Relaxed structures from a DFT study of C at the asymmetric 61.9° grain boundary (1 -5 5)/(-7 -1 1) (Σ17) in fluorite CoSi2

They can include metastable forms and reference structures, such as a clean host or a free molecule. Learned potentials proposed many of the starting structures, and made any amorphous part.

A form of the boundary (8 C, 78 Co and 156 Si atoms), relaxed in r2SCAN:
242
Lattice="7.5173 0 0.0068 1.8793 13.4211 -0.0051 -3.78 5.829 29.6085" pbc="T T T"
Si 3.771 1.323 0.227
Si 7.513 1.329 0.23
Co 1.885 2.682 0.379
Co 5.643 2.681 0.44
Si 3.764 4.004 0.669
Si 7.522 4.005 0.672
Si 3.759 6.589 0.945
Si 7.519 6.581 0.944
Co 1.881 7.908 1.065
Co 5.634 7.905 1.058
Si 3.757 9.223 1.227
Si 7.513 9.209 1.327
Si 3.759 11.79 1.638
Si 7.512 11.755 1.693
Co 1.861 13.064 1.831
Co 5.653 13.062 1.857
Si 1.88 0.983 1.97
Si 5.636 0.999 2.001
Si 1.891 3.755 2.413
Si 5.646 3.765 2.435
Co 7.527 5.143 2.827
Co 3.771 5.15 2.813
Si 1.872 6.45 2.819
Si 5.67 6.454 2.81
Si 1.898 9.012 3.001
Si 5.61 9.015 2.99
Co 3.761 10.221 3.347
Si 1.817 11.513 3.529
Si 5.707 11.549 3.602
Co 7.498 9.996 3.729
Si 1.865 14.167 3.821
Si 5.668 14.176 3.844
Co 1.89 2.064 3.988
Co 5.651 2.066 4.015
Si 0.013 3.279 4.14
Si 3.769 3.286 4.146
Si 3.786 6.576 4.532
Si 7.538 6.594 4.602
C 3.784 8.571 4.559
Co 1.916 7.88 4.938
Co 5.665 7.891 4.922
Si 3.782 11.506 5.207
Co 1.772 12.608 5.531
Si 3.727 13.913 5.528
Si 7.473 11.277 5.636
Co 5.742 12.755 5.658
Si 7.561 14.031 5.728
Si 1.906 3.51 5.827
Co -0.019 4.725 5.811
Co 3.802 4.774 5.81
Si 5.645 3.407 5.87
Si 7.541 8.797 5.919
Si 5.667 6.007 6.24
Si 1.876 5.992 6.261
Si 3.804 8.752 6.455
C 3.824 10.554 6.807
Si 2.056 11.103 7.192
Si 5.501 11.234 7.338
C 3.494 14.256 7.328
Co 1.812 8.04 7.539
Co 5.794 8.03 7.506
Si 5.25 13.767 7.72
Si 1.794 13.613 7.756
Si 5.659 2.175 7.887
Co 7.46 10.048 7.863
Si 1.856 2.552 8.029
Si 0.01 4.279 8.041
Si 3.764 4.28 8.03
Si 1.859 5.999 8.696
Si 5.652 6.137 8.673
Si 3.735 7.816 8.859
Si 0.058 7.796 8.967
C 5.176 12.236 8.966
Co 3.822 2.194 9.163
Co 1.451 11.812 9.151
Co -0.059 2.262 9.257
Si 5.633 9.351 9.332
Si 1.936 9.55 9.306
Co 5.619 4.005 9.572
Si 6.868 11.599 9.663
Co -0.038 5.739 9.944
Co 3.774 5.751 9.883
Si 3.624 11.642 9.915
Si 1.935 13.632 10.316
Si 5.558 13.634 10.306
Co 0.008 9.563 10.509
Co 3.802 9.44 10.556
Si 7.511 15.224 10.567
Si 3.754 15.353 10.562
Si 0.063 3.727 11
Si 3.685 3.708 10.958
Si 1.886 5.549 11.271
Si 5.62 5.612 11.335
Co 7.5 13.073 11.33
Si 0.006 7.411 11.598
Si 3.756 7.378 11.604
Co 3.761 13.258 11.562
Si 1.895 9.228 11.938
Si 5.653 9.234 11.977
Co 5.625 3.439 12.139
Co 1.886 3.448 12.261
Si -0.001 11.023 12.36
Si 3.777 11.057 12.354
Si 1.845 12.901 12.784
Si 5.662 12.888 12.788
Co 1.876 7.153 12.894
Co 5.646 7.175 12.933
Si 7.518 14.717 13.097
Si 3.765 14.79 13.217
Si -0.028 3.172 13.516
Si 3.784 3.172 13.52
Co 1.888 10.78 13.63
Co 5.64 10.783 13.666
Si 5.639 5.039 13.843
Si 1.881 5.053 13.885
Si 0.008 6.877 14.233
Si 3.755 6.888 14.242
Co 1.846 14.475 14.438
Co 5.681 14.475 14.437
Si 1.892 8.694 14.62
Si 5.634 8.705 14.649
Si 0.009 10.53 14.959
Si 3.751 10.541 14.988
Co -0.037 4.76 15.171
Co 3.798 4.76 15.17
Si 1.889 12.347 15.366
Si 5.636 12.358 15.375
Si 3.763 14.182 15.724
Si 0.004 14.196 15.765
Co 0.004 8.452 15.942
Co 3.756 8.455 15.978
Si 1.86 16.063 16.088
Si 5.671 16.063 16.092
Si 1.879 4.445 16.391
Si -1.875 4.518 16.511
Co -0.002 12.061 16.675
Co 3.768 12.082 16.714
Si -0.019 6.347 16.82
Si 3.799 6.335 16.824
Si 5.645 8.212 17.248
Si 1.867 8.178 17.254
Co 3.758 15.787 17.347
Co 0.019 15.796 17.469
Si -0.009 10.001 17.631
Si 3.749 10.007 17.67
Co 1.882 5.977 18.046
Si 5.638 11.824 18.01
Si 1.887 11.857 18.005
Co -1.857 6.162 18.278
Si 0.024 13.623 18.273
Si 3.758 13.686 18.337
Si 1.958 15.527 18.65
Si 5.581 15.508 18.608
Si 1.889 3.882 19.046
Si -1.867 4.011 19.041
Co 5.636 9.672 19.1
Co 1.842 9.795 19.052
Si 0.086 5.601 19.302
Si 3.709 5.603 19.292
Si 2.02 7.593 19.693
Co 1.87 13.484 19.725
Co 5.682 13.496 19.664
Si -1.224 7.636 19.945
Co 0.025 15.23 20.036
Si 3.708 9.685 20.302
Si 0.011 9.884 20.276
Co 1.822 17.041 20.445
Co 5.702 16.973 20.351
Co 4.192 7.423 20.457
C 0.467 6.999 20.642
Si 5.586 11.439 20.641
Si 1.909 11.419 20.749
Si -0.008 13.098 20.935
Si 3.785 13.236 20.912
Si 1.879 14.955 21.578
Si 5.633 14.956 21.567
Si 3.787 16.683 21.579
Co -1.817 9.187 21.745
Si -0.016 17.06 21.721
Si 0.393 5.468 21.888
Si 3.849 5.622 21.852
Co -0.15 11.205 22.102
Co 3.832 11.195 22.069
C 2.149 4.98 22.281
Si 0.142 8.001 22.27
Si 3.587 8.132 22.416
C 1.82 8.682 22.801
Si 1.839 10.484 23.153
Si 3.768 13.243 23.347
Si -0.023 13.228 23.368
Si -1.898 10.438 23.689
Si -0.002 15.828 23.738
Co 1.842 14.461 23.798
Co 5.663 14.51 23.797
Si 3.738 15.725 23.781
Si -1.917 5.204 23.88
Co -0.098 6.48 23.95
Si -1.83 7.958 23.972
Si 1.917 5.322 24.08
Co 3.871 6.627 24.077
Si 1.861 7.729 24.401
Co -0.021 11.344 24.686
Co 3.728 11.355 24.67
C 1.86 10.664 25.049
Si -1.895 12.641 25.006
Si 1.858 12.659 25.076
Si 1.874 15.95 25.462
Si 5.631 15.956 25.468
Co -0.007 17.169 25.593
Co 3.753 17.171 25.62
Si 1.855 18.48 25.759
Si 5.658 18.49 25.782
Co -1.855 9.24 25.879
Si -0.063 7.686 26.006
Si 3.827 7.722 26.079
Co 1.883 9.014 26.261
Si 0.034 10.22 26.619
Si 3.746 10.223 26.607
Si -0.027 12.781 26.798
Si 3.772 12.785 26.789
Co -1.883 14.093 26.781
Co 1.872 14.085 26.796
Si -0.003 15.47 27.173
Si 3.753 15.48 27.195
Si 0.007 18.236 27.607
Si 3.763 18.252 27.638
Co -0.01 6.173 27.751
Co 3.783 6.171 27.777
Si -1.869 7.48 27.915
Si 1.885 7.445 27.97
Si -1.87 10.026 28.281
Si 1.886 10.013 28.381
Co 0.01 11.33 28.55
Co 3.763 11.327 28.543
Si 1.885 12.646 28.664
Si -1.875 12.655 28.664
Si -1.879 15.23 28.936
Si 1.88 15.231 28.939
Co 0.001 16.554 29.169
Co 3.759 16.553 29.229
Si -1.869 17.906 29.378
Si 1.873 17.912 29.381

A form of the boundary (8 C, 78 Co and 156 Si atoms), relaxed in r2SCAN:
242
Lattice="7.5173 0 -0.0004 1.8793 13.4211 0.0068 -3.9403 5.2076 29.8975" pbc="T T T"
Si 3.759 1.308 0.199
Si 7.517 1.304 0.196
Co 5.642 2.64 0.323
Co 1.871 2.634 0.395
Si 3.756 3.944 0.532
Si 7.511 3.964 0.572
Si 3.763 6.6 0.875
Si 7.517 6.584 0.906
Co 1.875 7.903 1.136
Co 5.644 7.907 1.148
Si 7.523 9.229 1.294
Si 3.755 9.224 1.381
Si 7.531 11.859 1.62
Si 3.773 11.796 1.72
Co 1.906 13.138 1.883
Co 5.631 13.126 1.885
Si 1.889 1.049 2.049
Si 5.64 1.052 2.013
Si 1.869 3.701 2.417
Si 5.636 3.695 2.376
Co 3.75 5.035 2.539
Co 7.505 5.059 2.636
Si 1.849 6.38 2.841
Si 5.629 6.371 2.836
Si 5.652 8.971 3.126
Si 1.893 8.952 3.16
Co 7.528 10.329 3.333
Si 1.958 11.612 3.535
Co 3.758 10.216 3.563
Si 5.599 11.6 3.571
Si 0.012 0.777 3.923
Si 3.769 0.763 3.918
Co 1.901 2.062 4.11
Co 5.625 2.084 4.061
Si -0.001 3.379 4.197
Si 3.747 3.45 4.22
Si 3.714 6.108 4.441
Si 7.492 6.135 4.652
Si 7.505 8.73 4.912
Co 1.829 7.5 5.037
Co 5.556 7.512 5.014
Si 7.604 11.626 5.096
Si 3.852 11.57 5.438
Co 1.923 12.704 5.812
Co 5.73 12.692 5.8
Si 7.539 14.067 5.806
C 3.721 9.835 5.924
Si 3.798 14.051 5.875
Si 1.902 3.275 6.012
Si 5.545 3.274 5.98
Co -0.05 4.428 6.156
Co 3.722 4.65 6.185
C 4.807 8.966 6.165
C 6.203 9.079 6.322
Si 1.682 5.691 6.529
Si 5.727 5.691 6.492
Si 3.672 7.069 6.572
Si 2.041 9.415 6.563
C 1.036 10.958 6.637
Si 6.698 10.763 7.074
Co 5.524 7.762 7.647
Co 1.858 7.603 7.786
Si 5.59 13.728 7.782
Si 1.806 13.765 7.758
Si 5.569 2.068 8.007
Si 1.832 2.088 8.102
Si 3.624 4.039 8.332
Si -0.013 4.037 8.354
Co 1.661 11.588 8.378
Co 5.513 11.658 8.612
Si 1.781 5.709 9.04
Si 5.592 5.887 8.963
Si -0.081 7.591 9.083
Si 3.688 7.566 9.157
Co -0.079 1.918 9.314
Co 3.722 1.942 9.327
Si 1.802 9.392 9.353
Si 5.516 9.465 9.406
Co 5.574 3.679 9.777
Si 3.57 11.309 9.766
Si 7.407 11.324 9.838
Co -0.122 5.455 10.209
Co 3.73 5.451 10.176
Si 1.768 13.101 10.229
Si 5.527 13.161 10.292
Co -0.084 9.193 10.7
Co 3.636 9.174 10.731
Si 7.448 14.913 10.713
Si 3.68 14.994 10.701
Si 0.003 3.374 11.144
Si 3.599 3.376 11.145
Si 1.801 5.249 11.521
Co 7.422 12.849 11.55
Co 3.636 12.869 11.528
Si 5.555 5.332 11.574
Si -0.092 7.137 11.793
Si 3.667 7.122 11.807
Si 5.542 8.952 12.041
Si 1.773 8.939 12.074
Co 5.56 3.148 12.313
Co 1.8 3.116 12.428
Si 3.66 10.754 12.436
Si -0.092 10.738 12.453
Si 1.779 12.593 12.871
Si 5.528 12.589 12.854
Co 1.788 6.871 13.103
Co 5.547 6.915 13.133
Si 7.426 14.435 13.248
Si 3.661 14.407 13.264
Si -0.106 2.875 13.685
Si 3.702 2.869 13.681
Co 1.789 10.486 13.77
Co 5.539 10.478 13.761
Si 5.551 4.756 14.034
Si 1.789 4.749 14.054
Si -0.085 6.604 14.425
Si 3.664 6.597 14.423
Co 1.769 14.17 14.563
Co 5.559 14.16 14.554
Si 1.793 8.416 14.802
Si 5.548 8.431 14.827
Si -0.093 10.213 15.068
Si 3.662 10.228 15.093
Co -0.105 4.484 15.341
Co 3.686 4.474 15.332
Si 1.791 12.047 15.472
Si 5.54 12.04 15.47
Si 3.666 13.895 15.841
Si -0.096 13.888 15.861
Co -0.084 8.166 16.134
Co 3.666 8.158 16.125
Si 1.753 15.775 16.214
Si 5.561 15.769 16.21
Si -1.971 4.209 16.647
Si 1.794 4.237 16.631
Co -0.092 11.729 16.762
Co 3.667 11.773 16.792
Si -0.073 6.055 17.041
Si 3.675 6.051 17.024
Si 5.547 7.906 17.442
Si 1.795 7.89 17.459
Co 3.655 15.528 17.467
Co -0.105 15.496 17.582
Si 3.682 9.705 17.821
Si -0.087 9.692 17.854
Si 1.788 11.522 18.088
Si 5.547 11.507 18.102
Co -1.967 5.795 18.345
Si -0.101 13.312 18.322
Co 1.819 5.775 18.368
Si 3.653 13.395 18.374
Si 1.855 15.268 18.75
Si 5.452 15.27 18.751
Si -1.993 3.731 19.182
Si 1.774 3.65 19.194
Co 1.819 9.47 19.164
Co 5.539 9.451 19.195
Si -0.073 5.483 19.603
Si 3.687 5.543 19.666
Co 1.725 13.193 19.719
Co 5.577 13.189 19.686
Si -1.953 7.32 20.057
Si 1.885 7.335 20.129
Co -0.119 14.965 20.118
Si -0.061 9.179 20.489
Si 3.653 9.252 20.542
Co 1.733 16.702 20.568
Co 5.533 16.726 20.582
Si 1.766 11.078 20.738
Si 5.536 11.053 20.812
Si -0.137 12.757 20.932
Si 3.673 12.935 20.855
Co -0.058 6.986 21.283
Co 3.794 7.056 21.517
Si 5.468 14.607 21.541
Si 1.83 14.605 21.563
Si 3.623 16.556 21.793
Si -0.114 16.576 21.888
Si -0.135 4.916 22.113
Si 3.649 4.879 22.137
Co 3.597 11.041 22.109
Co -0.069 10.882 22.248
Si -1.243 7.881 22.821
C 4.419 7.686 23.258
Si 3.414 9.229 23.332
Si 1.783 11.575 23.323
Si -0.272 12.953 23.403
Si 3.773 12.953 23.366
C -0.748 9.565 23.573
C 0.648 9.678 23.73
Co 1.733 13.994 23.71
Co 5.505 14.216 23.739
Si -0.09 15.37 23.915
Si 3.553 15.369 23.883
Si 1.657 4.593 24.02
C 1.734 8.809 23.971
Si -2.084 4.577 24.089
Co 3.532 5.94 24.083
Co -0.275 5.952 24.095
Si 1.602 7.074 24.457
Si -2.149 7.018 24.799
Co -0.102 11.132 24.881
Co 3.626 11.144 24.858
Si -2.05 9.914 24.983
Si -2.038 12.509 25.243
Si 1.74 12.536 25.454
Si 1.707 15.194 25.676
Si 5.455 15.265 25.698
Co -0.17 16.56 25.834
Co 3.554 16.582 25.785
Si 1.686 17.881 25.978
Si 5.443 17.867 25.972
Si -0.144 7.044 26.324
Co 1.697 8.428 26.332
Si 3.497 7.032 26.36
Co -2.074 8.315 26.562
Si 3.562 9.692 26.735
Si -0.197 9.673 26.769
Si -0.175 12.273 27.059
Si 3.606 12.264 27.054
Co -2.05 13.585 27.259
Co 1.705 13.609 27.356
Si -0.181 14.949 27.519
Si 3.586 14.943 27.478
Si 3.566 17.595 27.846
Si -0.186 17.592 27.882
Co -0.176 5.518 28.01
Co 3.548 5.506 28.012
Si 1.682 6.848 28.175
Si -2.076 6.785 28.275
Si 1.699 9.421 28.514
Si -2.068 9.415 28.601
Co -0.189 10.737 28.747
Co 3.58 10.741 28.759
Si 1.692 12.044 29.02
Si -2.062 12.06 28.989
Si -2.056 14.68 29.323
Si 1.699 14.7 29.363
Co 3.584 16.01 29.5
Co -0.187 16.004 29.572
Si -2.062 17.34 29.699
Si 1.696 17.336 29.696

A form of the boundary (8 C, 78 Co and 156 Si atoms), relaxed in r2SCAN:
242
Lattice="7.5173 0 -0.0069 1.8793 13.4211 0.0029 -4.1629 5.7697 29.6091" pbc="T T T"
Si 3.748 1.315 0.212
Si 7.494 1.32 0.23
Co 1.857 2.667 0.385
Co 5.615 2.68 0.407
Si 3.723 3.999 0.652
Si 7.486 3.998 0.661
Si 3.758 6.597 0.936
Si 7.52 6.576 0.925
Co 1.896 7.929 1.084
Co 5.662 7.898 1.053
Si 3.805 9.22 1.27
Si 7.557 9.23 1.314
Si 7.539 11.748 1.719
Si 3.797 11.754 1.686
Co 1.899 13.042 1.856
Co 5.664 13.066 1.872
Si 1.888 0.988 1.977
Si 5.647 0.988 1.969
Si 1.821 3.74 2.411
Si 5.574 3.782 2.401
Co 3.673 5.148 2.788
Co 7.443 5.145 2.821
Si 1.764 6.446 2.796
Si 5.56 6.456 2.81
Si 1.977 9.02 3.044
Si 5.762 8.997 2.973
Co 3.908 10.151 3.46
Co 7.603 10.119 3.646
Si 1.92 11.558 3.598
Si 5.734 11.582 3.629
Si -0.003 0.765 3.794
Si 3.722 0.755 3.85
Co 1.847 2.043 4.018
Co 5.594 2.088 3.955
Si -0.047 3.284 4.143
Si 3.703 3.299 4.137
Si 3.563 6.544 4.525
Si 7.333 6.603 4.598
C 3.467 8.541 4.582
Co 1.643 7.893 4.941
Co 5.338 7.918 4.914
Si 3.791 11.533 5.274
Si 7.561 13.945 5.441
Si 7.514 11.317 5.582
Co 1.865 12.744 5.632
Co 5.693 12.762 5.748
Si 5.517 3.45 5.822
Co -0.133 4.732 5.813
Co 3.621 4.765 5.817
Si 3.696 14.034 5.763
Si 1.762 3.43 5.852
Si 7.305 8.82 5.861
Si 5.51 5.984 6.218
Si 1.724 5.994 6.257
Si 3.549 8.729 6.485
C 3.649 10.524 6.842
C 6.897 13.883 7.174
Si 1.949 11.181 7.268
Si 5.339 11.177 7.358
Co 5.594 8.019 7.482
Co 1.609 7.974 7.578
Si 5.342 2.293 7.827
Co 7.297 10.03 7.826
Si 1.161 13.531 7.79
Si 5.163 13.851 7.807
Si 1.624 2.333 7.947
Si 3.431 4.276 8.026
Si -0.176 4.251 8.053
Si 1.639 5.956 8.707
Si 5.439 6.099 8.651
Si 3.535 7.781 8.864
C 4.949 12.289 8.917
Si -0.167 7.765 8.975
Co -0.278 2.111 9.092
Co 3.492 2.271 9.215
Co 1.225 11.716 9.228
Si 5.427 9.333 9.32
Si 1.724 9.483 9.309
Co 5.434 3.941 9.559
Si 6.631 11.587 9.662
Co 3.581 5.719 9.887
Si 3.426 11.637 9.902
Co -0.261 5.707 9.955
Si 1.719 13.576 10.296
Si 5.336 13.645 10.351
Co 3.598 9.428 10.546
Co -0.204 9.544 10.515
Si 7.286 15.199 10.521
Si 3.482 15.338 10.565
Si -0.164 3.659 10.948
Si 3.457 3.717 11.003
Si 1.66 5.53 11.281
Si 5.415 5.585 11.331
Co 7.283 13.057 11.325
Si -0.211 7.392 11.6
Si 3.548 7.36 11.596
Co 3.533 13.244 11.556
Si 1.686 9.214 11.942
Si 5.442 9.214 11.976
Co 5.413 3.399 12.119
Co 1.636 3.434 12.261
Si 3.56 11.036 12.345
Si -0.213 11.005 12.368
Si 1.621 12.888 12.797
Si 5.437 12.869 12.793
Co 1.663 7.139 12.896
Co 5.431 7.151 12.925
Si 7.298 14.694 13.09
Si 3.533 14.773 13.215
Si -0.261 3.151 13.523
Si 3.556 3.151 13.509
Co 1.672 10.762 13.639
Co 5.422 10.767 13.659
Si 5.43 5.012 13.829
Si 1.664 5.039 13.892
Si -0.208 6.862 14.238
Si 3.539 6.875 14.237
Co 5.456 14.459 14.432
Co 1.619 14.459 14.457
Si 1.673 8.676 14.627
Si 5.417 8.685 14.64
Si -0.211 10.516 14.971
Si 3.533 10.525 14.983
Co -0.25 4.742 15.178
Co 3.588 4.742 15.153
Si 1.667 12.326 15.373
Si 5.414 12.339 15.372
Si 3.542 14.162 15.718
Si -0.223 14.189 15.781
Co -0.216 8.434 15.951
Co 3.534 8.439 15.972
Si 1.65 16.05 16.101
Si 5.468 16.05 16.087
Si 1.673 4.428 16.395
Si -2.092 4.507 16.52
Co -0.224 12.05 16.685
Co 3.543 12.062 16.714
Si -0.231 6.332 16.818
Si 3.586 6.313 16.813
Si 5.42 8.196 17.242
Si 1.646 8.165 17.266
Co 3.571 15.767 17.349
Co -0.206 15.802 17.492
Si -0.236 9.987 17.634
Si 3.52 9.987 17.668
Si 1.659 11.841 18.014
Si 5.417 11.809 18.01
Co 1.674 5.957 18.054
Co -2.077 6.144 18.285
Si -0.209 13.616 18.28
Si 3.546 13.671 18.33
Si 1.749 15.484 18.607
Si 5.37 15.542 18.662
Si 1.724 3.863 19.045
Si -2.08 4.002 19.089
Co 5.411 9.657 19.095
Co 1.609 9.773 19.064
Si -0.129 5.556 19.26
Si 3.488 5.625 19.314
Si 1.78 7.564 19.709
Co 1.625 13.482 19.724
Co 5.468 13.494 19.655
Si -1.424 7.614 19.948
Co -0.227 15.26 20.051
Si 3.483 9.718 20.301
Si -0.221 9.868 20.29
Co 3.981 7.485 20.382
Co 1.714 16.93 20.395
Co 5.484 17.09 20.518
Si 5.374 11.436 20.635
C 0.257 6.912 20.693
Si 1.671 11.42 20.746
Si 3.568 13.245 20.903
Si -0.233 13.102 20.959
Si 1.776 14.925 21.584
Si 5.383 14.95 21.557
Si 3.582 16.868 21.663
Si 0.044 5.35 21.804
Si 4.046 5.67 21.82
Co -2.091 9.171 21.785
Si -0.135 16.908 21.783
Co 3.597 11.227 22.032
Co -0.388 11.182 22.128
Si -0.132 8.024 22.252
Si 3.258 8.02 22.342
C -1.69 5.318 22.437
C 1.557 8.677 22.768
Si 1.658 10.472 23.125
Si -0.303 13.217 23.392
Si 3.483 13.207 23.353
Si -2.098 10.381 23.749
Si 1.51 5.167 23.847
Co 1.585 14.436 23.793
Co 5.339 14.469 23.797
Si -0.31 15.751 23.788
Si 3.445 15.771 23.758
Co -0.487 6.439 23.862
Co 3.341 6.457 23.978
Si -2.308 7.884 24.028
Si -2.355 5.256 24.169
Si 1.415 7.668 24.336
Co -0.132 11.283 24.697
Co 3.564 11.308 24.669
C 1.739 10.66 25.028
Si -2.126 12.597 25.012
Si 1.643 12.657 25.085
Si 1.503 15.902 25.473
Si 5.253 15.917 25.467
Co 3.359 17.158 25.592
Co -0.388 17.113 25.655
Si -0.395 5.024 25.757
Si 5.21 18.436 25.816
Si -0.527 7.619 25.981
Si 3.286 7.643 26.013
Co -2.397 9.082 25.964
Co 1.298 9.05 26.15
Si -0.555 10.204 26.637
Si 3.23 10.181 26.567
Si -0.354 12.745 26.8
Si 3.442 12.755 26.814
Co -2.236 14.056 26.789
Co 1.533 14.053 26.822
Si -0.368 15.419 27.21
Si 3.385 15.461 27.199
Si -0.441 18.213 27.642
Si 3.319 18.213 27.633
Co -0.458 6.135 27.738
Co 3.307 6.159 27.754
Si 1.409 7.447 27.924
Si -2.333 7.452 27.891
Si -2.351 9.971 28.296
Si 1.401 9.981 28.341
Co 3.31 11.272 28.526
Co -0.456 11.303 28.557
Si -2.313 12.625 28.685
Si 1.448 12.604 28.674
Si -2.28 15.203 28.949
Si 1.484 15.202 28.958
Co -0.409 16.521 29.203
Co 3.349 16.534 29.225
Si -2.288 17.881 29.381
Si 1.458 17.886 29.398

The clean boundary (78 Co and 156 Si atoms), relaxed in r2SCAN:
234
Lattice="7.5173 0 0 1.8793 13.4211 0 -3.7455 6.2319 29.3924" pbc="T T T"
Si 3.762 1.312 0.227
Si 7.52 1.312 0.227
Co 1.882 2.668 0.434
Co 5.641 2.669 0.426
Si 3.761 4.001 0.726
Si 7.519 4.002 0.723
Si 3.761 6.585 0.98
Si 7.52 6.584 0.978
Co 1.88 7.91 1.006
Co 5.64 7.911 1
Si 3.758 9.22 1.239
Si 7.519 9.223 1.236
Si 3.761 11.756 1.663
Si 7.519 11.76 1.658
Co 1.882 13.064 1.88
Co 5.636 13.065 1.88
Si 1.879 0.997 2.024
Si 5.638 0.993 2.012
Si 1.884 3.732 2.465
Si 5.643 3.73 2.458
Si 1.883 6.504 2.825
Si 5.643 6.508 2.82
Co 3.764 5.159 2.862
Co 7.521 5.157 2.86
Si 1.879 9.046 2.895
Si 5.642 9.05 2.885
Co 3.761 10.168 3.484
Co 7.516 10.18 3.478
Si 1.884 11.569 3.583
Si 5.635 11.572 3.584
Si 1.888 14.115 3.912
Si 5.639 14.115 3.912
Co 1.883 2.007 4.077
Co 5.642 1.999 4.052
Si 0.001 3.276 4.17
Si 3.764 3.276 4.17
Si 3.764 6.713 4.545
Si 7.529 6.711 4.544
Co 1.889 7.99 4.812
Co 5.649 7.996 4.801
Si 3.762 11.38 5.388
Si 7.521 11.381 5.389
Co -0.002 4.862 5.737
Co 3.771 4.864 5.737
Si 1.886 3.56 5.804
Si 5.643 3.552 5.777
Co 1.889 12.605 5.828
Co 5.635 12.611 5.83
Si 3.761 14.014 5.818
Si 7.521 13.981 5.774
Si 3.76 8.963 6.015
Si 7.525 8.963 6.022
Si 1.883 6.12 6.207
Si 5.643 6.127 6.178
Si 1.888 10.565 6.905
Si 5.639 10.58 6.903
Co 5.641 8.403 7.311
Co 1.883 8.374 7.352
Si 1.87 14.089 7.599
Si 5.66 14.089 7.601
Si 5.641 2.405 7.754
Si 1.883 2.465 7.846
Si 0.021 4.526 7.967
Si 3.746 4.527 7.968
Co 1.885 12.075 8.47
Co 5.643 12.076 8.477
Si 1.883 6.322 8.598
Si 5.642 6.437 8.562
Si 0.006 8.151 8.799
Si 3.76 8.153 8.803
Co -0.023 2.423 9.039
Co 3.787 2.425 9.041
Si 1.884 9.912 9.283
Si 5.643 9.909 9.277
Co 5.641 4.198 9.458
Si 3.762 11.8 9.696
Si 7.525 11.801 9.696
Co -0.027 5.998 9.778
Co 3.796 5.999 9.779
Si 1.88 13.665 10.112
Si 5.646 13.67 10.112
Si 3.761 15.499 10.43
Co 0.008 9.636 10.545
Co 3.761 9.64 10.547
Si 7.522 15.414 10.451
Si 0.083 3.917 10.817
Si 3.684 3.917 10.818
Si 1.883 5.761 11.151
Si 5.642 5.835 11.212
Co 3.764 13.413 11.362
Co 7.521 13.375 11.39
Si 0.002 7.574 11.524
Si 3.764 7.575 11.524
Si 1.886 9.426 11.89
Si 5.641 9.43 11.886
Co 5.643 3.671 12.005
Co 1.883 3.645 12.104
Si 0.008 11.239 12.244
Si 3.766 11.262 12.235
Si 1.891 13.111 12.671
Si 5.635 13.114 12.669
Co 1.883 7.32 12.815
Co 5.641 7.35 12.854
Si 3.766 14.969 13.049
Si 7.523 14.984 13.029
Si -0.014 3.38 13.385
Si 3.78 3.381 13.385
Co 1.892 11.001 13.557
Co 5.64 11.004 13.556
Si 1.887 5.222 13.769
Si 5.643 5.225 13.751
Si 0.01 7.072 14.144
Si 3.757 7.072 14.145
Co 1.873 14.709 14.334
Co 5.659 14.708 14.337
Si 1.888 8.9 14.507
Si 5.643 8.917 14.53
Si 0.008 10.736 14.863
Si 3.763 10.753 14.886
Co -0.008 4.945 15.056
Co 3.778 4.944 15.059
Si 1.894 12.581 15.247
Si 5.641 12.581 15.249
Si 0.008 14.428 15.642
Si 3.764 14.431 15.624
Co 0.012 8.649 15.837
Co 3.759 8.652 15.836
Si 1.871 16.272 16.008
Si 5.665 16.273 16.008
Si 1.885 4.684 16.343
Si -1.872 4.669 16.364
Co 0.01 12.303 16.538
Co 3.768 12.333 16.577
Si 0.016 6.539 16.723
Si 3.76 6.542 16.722
Si 5.643 8.414 17.148
Si 1.886 8.391 17.157
Co 3.768 16.008 17.288
Co 0.008 15.982 17.388
Si 0.01 10.223 17.507
Si 3.765 10.227 17.503
Si 1.887 12.078 17.869
Si 5.649 12.079 17.868
Co 1.887 6.24 18.03
Co -1.87 6.278 18.002
Si 0.009 13.818 18.18
Si 3.768 13.892 18.241
Si 1.967 15.736 18.575
Si 5.568 15.736 18.576
Co 1.89 10.013 18.846
Co 5.643 10.017 18.847
Si -1.871 4.239 18.941
Si 1.89 4.154 18.962
Si 0.005 5.983 19.28
Si 3.771 5.988 19.281
Co 1.856 13.654 19.614
Co 5.679 13.655 19.615
Si -1.874 7.852 19.697
Si 1.889 7.853 19.696
Co 0.01 15.455 19.935
Si 0.008 9.744 20.115
Si 3.767 9.741 20.109
Co 1.864 17.228 20.352
Co 5.674 17.23 20.353
Si 1.891 11.5 20.59
Si 5.645 11.502 20.593
Si 0.009 13.216 20.83
Si 3.768 13.33 20.794
Co 0.008 7.577 20.915
Co 3.766 7.578 20.922
Si 1.905 15.126 21.424
Si 5.63 15.127 21.425
Si 3.768 17.188 21.546
Si 0.01 17.248 21.638
Si -0.009 5.564 21.791
Si 3.781 5.564 21.794
Co 3.768 11.279 22.04
Co 0.01 11.25 22.081
Si 0.012 9.073 22.49
Si 3.763 9.088 22.487
Si 0.008 13.526 23.215
Si 3.768 13.533 23.185
Si -1.873 10.69 23.371
Si 1.891 10.689 23.377
Si 1.89 5.639 23.574
Si -1.87 5.672 23.618
Co 0.017 7.042 23.563
Co 3.762 7.048 23.564
Si 0.008 16.101 23.615
Si 3.766 16.093 23.588
Co 1.88 14.789 23.656
Co 5.654 14.791 23.656
Si -1.87 8.272 24.003
Si 1.889 8.273 24.005
Co 0.002 11.657 24.591
Co 3.763 11.663 24.581
Si -1.877 12.942 24.848
Si 1.887 12.94 24.848
Si 1.887 16.377 25.222
Si 5.65 16.377 25.223
Co 3.768 17.646 25.316
Co 0.009 17.654 25.341
Si 0.012 5.538 25.48
Si 3.763 5.538 25.48
Si 0.016 8.081 25.809
Si 3.768 8.084 25.809
Co -1.865 9.473 25.914
Co 1.89 9.485 25.908
Si 0.009 10.603 26.508
Si 3.772 10.607 26.497
Co -1.87 14.495 26.532
Co 1.887 14.494 26.53
Si 0.008 13.145 26.572
Si 3.768 13.149 26.567
Si 0.008 15.923 26.935
Si 3.767 15.921 26.927
Si 0.013 18.66 27.381
Si 3.772 18.656 27.369
Co 0.015 6.588 27.513
Co 3.769 6.589 27.513
Si -1.868 7.893 27.734
Si 1.89 7.897 27.729
Si -1.867 10.43 28.157
Si 1.893 10.433 28.153
Co 0.011 11.742 28.393
Co 3.772 11.742 28.387
Si -1.869 13.069 28.415
Si 1.89 13.068 28.412
Si -1.868 15.651 28.669
Si 1.89 15.652 28.666
Co 0.01 16.984 28.966
Co 3.769 16.985 28.958
Si -1.869 18.341 29.166
Si 1.89 18.341 29.166
